Relaxed structures: P4/mmm K2PtCl4(001) on Fm-3m NaF(100)

1 cell of K2PtCl4(001) on 5 of NaF(100), with [010] along [01-3]; the film is strained by +3.1% and +3.1% in the plane and −2.1% along its normal. The learned potential PET-MAD placed the film on the substrate, for up to three pairs of terminations. DFT then relaxed up to 6 Å on each side of the interface, with the rest of the substrate held and the rest of the film rigid, and the same atoms of each slab alone.

The interface (20 Cl, 40 F, 10 K, 40 Na and 5 Pt atoms), relaxed in r2SCAN+rVV10:
115
Lattice="3.2144 6.4288 0 -6.4288 3.2144 0 0 0 50.4" pbc="T T F"
Na -1.607 1.605 6.615
F -6.427 3.213 6.579
F -3.212 3.213 6.579
F 0.002 3.213 6.579
Na -4.821 4.819 6.615
Na -1.607 4.819 6.615
Na 1.608 4.819 6.615
F -3.212 6.427 6.579
F 0.002 6.427 6.579
Na -1.607 8.033 6.615
F -1.6 1.611 8.895
Na -6.423 3.217 8.89
Na -3.209 3.217 8.89
Na 0.006 3.217 8.89
F -4.814 4.825 8.895
F -1.6 4.825 8.895
F 1.615 4.825 8.895
Na -3.209 6.432 8.89
Na 0.006 6.432 8.89
F -1.6 8.04 8.895
F 0 0 11.184
Na -1.607 1.607 11.184
F -3.214 3.214 11.184
F 0 3.214 11.184
Na -4.822 4.822 11.184
Na -1.607 4.822 11.184
Na 1.607 4.822 11.184
F -3.214 6.429 11.184
F 0 6.429 11.184
Na -1.607 8.036 11.184
Na 0 0 13.457
F -1.607 1.607 13.457
Na -3.214 3.214 13.457
Na 0 3.214 13.457
F -4.822 4.822 13.457
F -1.607 4.822 13.457
F 1.607 4.822 13.457
Na -3.214 6.429 13.457
Na 0 6.429 13.457
F -1.607 8.036 13.457
F 0 0 15.73
Na -1.607 1.607 15.73
F -3.214 3.214 15.73
F 0 3.214 15.73
Na -4.822 4.822 15.73
Na -1.607 4.822 15.73
Na 1.607 4.822 15.73
F -3.214 6.429 15.73
F 0 6.429 15.73
Na -1.607 8.036 15.73
Na -0.006 0.005 18.027
F -1.611 1.609 18.005
Na -3.217 3.213 18.027
Na 0 3.219 18.007
F -4.821 4.819 18.023
F -1.618 4.822 18.019
F 1.61 4.824 18.019
Na -3.219 6.43 18.036
Na -0.008 6.427 18.006
F -1.616 8.042 18.022
F -0.023 0.012 20.337
Na -1.613 1.611 20.282
F -3.206 3.209 20.337
F 0 3.219 20.26
Na -4.808 4.803 20.32
Na -1.627 4.826 20.323
Na 1.614 4.823 20.325
F -0.013 6.432 20.253
Na -1.636 8.061 20.317
F -3.221 6.432 20.356
Na 0.005 3.103 22.448
Na -0.024 6.551 22.433
F -1.618 1.611 22.572
F -4.812 4.82 22.574
F -1.636 8.045 22.573
Na -3.232 3.23 22.733
F -1.525 4.823 22.654
F 1.503 4.834 22.655
Na -3.217 9.637 22.739
Na -3.227 6.434 22.765
K -0.02 4.864 24.801
Cl 1.002 2.512 26.289
Cl -2.548 4.257 26.277
Cl 2.511 5.471 26.266
Pt -3.233 6.471 26.279
Cl -1.039 7.216 26.296
K -4.847 3.258 28.199
K -0.027 4.864 28.335
Cl -2.53 4.266 30.25
Cl 2.471 5.469 30.247
Cl 0.974 2.544 30.255
Pt -3.245 6.474 30.251
Cl -1.035 7.187 30.251
K -4.849 3.257 32.232
K -0.03 4.868 32.232
Cl 0.974 2.544 34.217
Cl -2.53 4.266 34.212
Cl 2.471 5.469 34.209
Pt -3.245 6.474 34.213
Cl -1.035 7.187 34.213
K -4.849 3.257 36.194
K -0.03 4.868 36.194
Cl 0.974 2.544 38.178
Cl -2.53 4.266 38.173
Cl 2.471 5.469 38.171
Pt -3.245 6.474 38.175
Cl -1.035 7.187 38.174
K -4.849 3.257 40.087
K -0.028 4.864 40.242
Cl 0.987 2.511 42.144
Cl -2.525 4.262 42.126
Cl 2.465 5.458 42.144
Pt -3.242 6.468 42.101
Cl -1.047 7.212 42.137
K -4.845 3.257 43.812

The strained slab of P4/mmm K2PtCl4(001) alone (20 Cl, 10 K and 5 Pt atoms), relaxed in r2SCAN+rVV10:
35
Lattice="3.2144 6.4288 0 -6.4288 3.2144 0 0 0 33.6" pbc="T T F"
K -0.035 4.871 7.237
Cl 0.978 2.534 8.871
Cl -2.513 4.281 8.872
Cl 2.439 5.459 8.875
Pt -3.251 6.476 8.892
Cl -1.051 7.205 8.874
K -4.858 3.262 10.765
K -0.039 4.866 10.924
Cl 0.966 2.546 12.84
Cl -2.538 4.269 12.835
Cl 2.463 5.471 12.833
Pt -3.253 6.477 12.836
Cl -1.043 7.19 12.836
K -4.857 3.259 14.818
K -0.038 4.87 14.818
Cl 0.966 2.546 16.802
Cl -2.538 4.269 16.797
Cl 2.463 5.471 16.795
Pt -3.253 6.477 16.798
Cl -1.043 7.19 16.798
K -4.857 3.259 18.779
K -0.038 4.87 18.779
Cl 0.966 2.546 20.764
Cl -2.538 4.269 20.759
Cl 2.463 5.471 20.757
Pt -3.253 6.477 20.76
Cl -1.043 7.19 20.76
K -4.857 3.26 22.672
K -0.036 4.867 22.828
Cl 0.979 2.513 24.73
Cl -2.533 4.264 24.711
Cl 2.456 5.46 24.73
Pt -3.251 6.471 24.686
Cl -1.056 7.214 24.722
K -4.853 3.26 26.397
